Relaxed structures: P41212 SiO2(001) on P43212 ZnP2(001)

1 cell of SiO2(001) on 1 of ZnP2(001), with [010] along [100]; the film is strained by +1.7% and +1.7% in the plane and −0.9% along its normal. The learned potential PET-MAD placed the film on the substrate, for up to three pairs of terminations. DFT then relaxed up to 6 Å on each side of the interface, with the rest of the substrate held and the rest of the film rigid, and the same atoms of each slab alone.

The interface (22 O, 16 P, 11 Si and 8 Zn atoms), relaxed in r2SCAN+rVV10:
57
Lattice="5.0366 0 0 0 5.0366 0 0 0 50.4" pbc="T T F"
P 3.63 1.012 7.476
Zn 2.032 4.403 7.884
P 2.632 2.392 8.826
P 0.034 0.035 8.871
P 0.971 1.59 10.069
Zn 4.339 3.268 10.216
Zn 1.743 0.681 12.069
P 3.431 4.037 12.223
P 4.995 4.94 13.417
P 2.56 2.422 13.451
P 4.124 1.519 14.645
Zn 0.775 3.2 14.799
Zn 3.2 0.775 16.66
P 1.519 4.124 16.814
P 2.422 2.56 18.008
P 4.94 4.995 18.043
P 4.038 3.422 19.243
Zn 0.692 1.744 19.392
Zn 3.291 4.33 21.26
P 1.653 1.027 21.404
P 0.067 0.083 22.508
P 2.473 2.634 22.711
P 0.807 3.522 23.824
Zn 4.111 1.536 24.054
O 3.467 0.025 25.103
Si 1.99 4.633 25.483
O 1.184 0.944 25.954
O 1.842 3.477 26.619
Si 1.28 2.054 27.145
O 4.807 2.163 27.7
O 2.285 1.615 28.328
Si 3.811 1.638 28.862
O 4.11 0.12 29.314
O 4.007 2.634 30.12
Si 4.324 4.155 30.566
O 0.821 4.362 31.024
O 3.341 4.476 31.806
Si 1.806 4.682 32.262
O 1.603 1.18 32.72
O 1.481 3.698 33.501
Si 1.282 2.163 33.96
O 4.785 1.953 34.418
O 2.265 1.841 35.2
Si 3.8 1.637 35.658
O 4.002 0.102 36.118
O 4.127 2.62 36.897
Si 4.324 4.155 37.357
O 0.821 4.362 37.815
O 3.344 4.479 38.601
Si 1.804 4.668 39.056
O 1.593 1.163 39.525
O 1.506 3.681 40.297
Si 1.315 2.156 40.772
O 4.821 1.992 41.268
O 2.343 1.779 41.964
Si 3.797 1.132 42.154
O 4.124 4.898 42.906

The strained slab of P41212 SiO2(001) alone (22 O and 11 Si atoms), relaxed in r2SCAN+rVV10:
33
Lattice="5.0366 0 0 0 5.0366 0 0 0 32" pbc="T T F"
O 3.635 4.536 7.133
Si 2.329 4.175 7.803
O 1.702 2.711 7.968
O 1.405 0.151 8.64
Si 1.299 1.683 9.145
O 4.836 1.969 9.657
O 2.312 1.906 10.394
Si 3.831 1.658 10.879
O 4.005 0.119 11.344
O 4.134 2.639 12.125
Si 4.334 4.173 12.583
O 0.831 4.38 13.042
O 3.351 4.494 13.823
Si 1.816 4.7 14.28
O 1.613 1.198 14.738
O 1.49 3.716 15.519
Si 1.291 2.181 15.978
O 4.794 1.971 16.436
O 2.275 1.859 17.218
Si 3.81 1.655 17.676
O 4.011 0.121 18.136
O 4.136 2.638 18.915
Si 4.334 4.173 19.375
O 0.831 4.38 19.833
O 3.353 4.497 20.619
Si 1.814 4.686 21.074
O 1.603 1.181 21.543
O 1.516 3.699 22.315
Si 1.325 2.174 22.79
O 4.83 2.011 23.286
O 2.352 1.797 23.982
Si 3.807 1.15 24.172
O 4.134 4.916 24.923

The interface (22 O, 16 P, 11 Si and 8 Zn atoms), relaxed in r2SCAN+rVV10:
57
Lattice="5.0366 0 0 0 5.0366 0 0 0 50.4" pbc="T T F"
P 3.63 1.012 7.325
Zn 2.032 4.403 7.732
P 0.034 0.035 8.72
P 2.632 2.392 8.675
P 0.971 1.59 9.918
Zn 4.339 3.268 10.065
Zn 1.743 0.681 11.917
P 3.431 4.037 12.071
P 2.56 2.422 13.3
P 4.995 4.94 13.265
P 4.124 1.519 14.494
Zn 0.775 3.2 14.648
Zn 3.2 0.775 16.509
P 1.519 4.124 16.663
P 2.422 2.56 17.857
P 4.94 4.995 17.892
P 4.037 3.422 19.091
Zn 0.691 1.745 19.24
Zn 3.286 4.331 21.107
P 1.652 1.03 21.251
P 0.065 0.082 22.35
P 2.461 2.641 22.56
P 0.786 3.519 23.676
Zn 4.104 1.539 23.877
O 3.448 5.025 24.869
Si 1.981 4.637 25.32
O 1.224 0.976 25.83
O 1.816 3.521 26.494
Si 1.702 1.996 27.014
O 3.171 1.576 27.542
O 0.661 1.875 28.234
Si 4.173 1.988 28.743
O 3.925 3.516 29.199
O 3.92 0.998 29.991
Si 3.658 4.508 30.445
O 2.124 4.301 30.904
O 4.641 4.187 31.686
Si 1.139 3.981 32.142
O 1.343 2.447 32.6
O 1.465 4.965 33.381
Si 1.664 1.463 33.84
O 3.197 1.673 34.298
O 0.68 1.786 35.08
Si 4.182 1.99 35.538
O 3.981 3.524 35.998
O 3.855 1.007 36.776
Si 3.658 4.508 37.236
O 2.124 4.301 37.695
O 4.643 4.214 38.484
Si 1.142 4.012 38.942
O 1.332 2.494 39.447
O 1.481 5.013 40.159
Si 1.624 1.499 40.677
O 3.126 1.777 41.207
O 0.561 1.704 41.88
Si 4.171 1.035 42.184
O 3.859 4.887 43.067

The strained slab of P41212 SiO2(001) alone (22 O and 11 Si atoms), relaxed in r2SCAN+rVV10:
33
Lattice="5.0366 0 0 0 5.0366 0 0 0 32" pbc="T T F"
O 3.355 4.304 6.859
Si 2.115 3.999 7.666
O 1.431 2.575 7.948
O 1.346 0.01 8.618
Si 1.627 1.51 9.147
O 3.141 1.652 9.686
O 0.629 1.802 10.377
Si 4.152 1.989 10.891
O 3.959 3.524 11.36
O 3.874 1.006 12.144
Si 3.658 4.511 12.602
O 2.124 4.304 13.061
O 4.641 4.189 13.842
Si 1.139 3.984 14.299
O 1.343 2.449 14.757
O 1.465 4.967 15.538
Si 1.664 1.466 15.997
O 3.198 1.676 16.455
O 0.68 1.788 17.237
Si 4.182 1.992 17.695
O 3.981 3.526 18.155
O 3.855 1.009 18.933
Si 3.658 4.511 19.393
O 2.124 4.304 19.852
O 4.643 4.216 20.641
Si 1.143 4.014 21.099
O 1.332 2.497 21.604
O 1.481 5.015 22.316
Si 1.624 1.502 22.834
O 3.126 1.779 23.364
O 0.562 1.707 24.037
Si 4.171 1.037 24.341
O 3.86 4.89 25.224
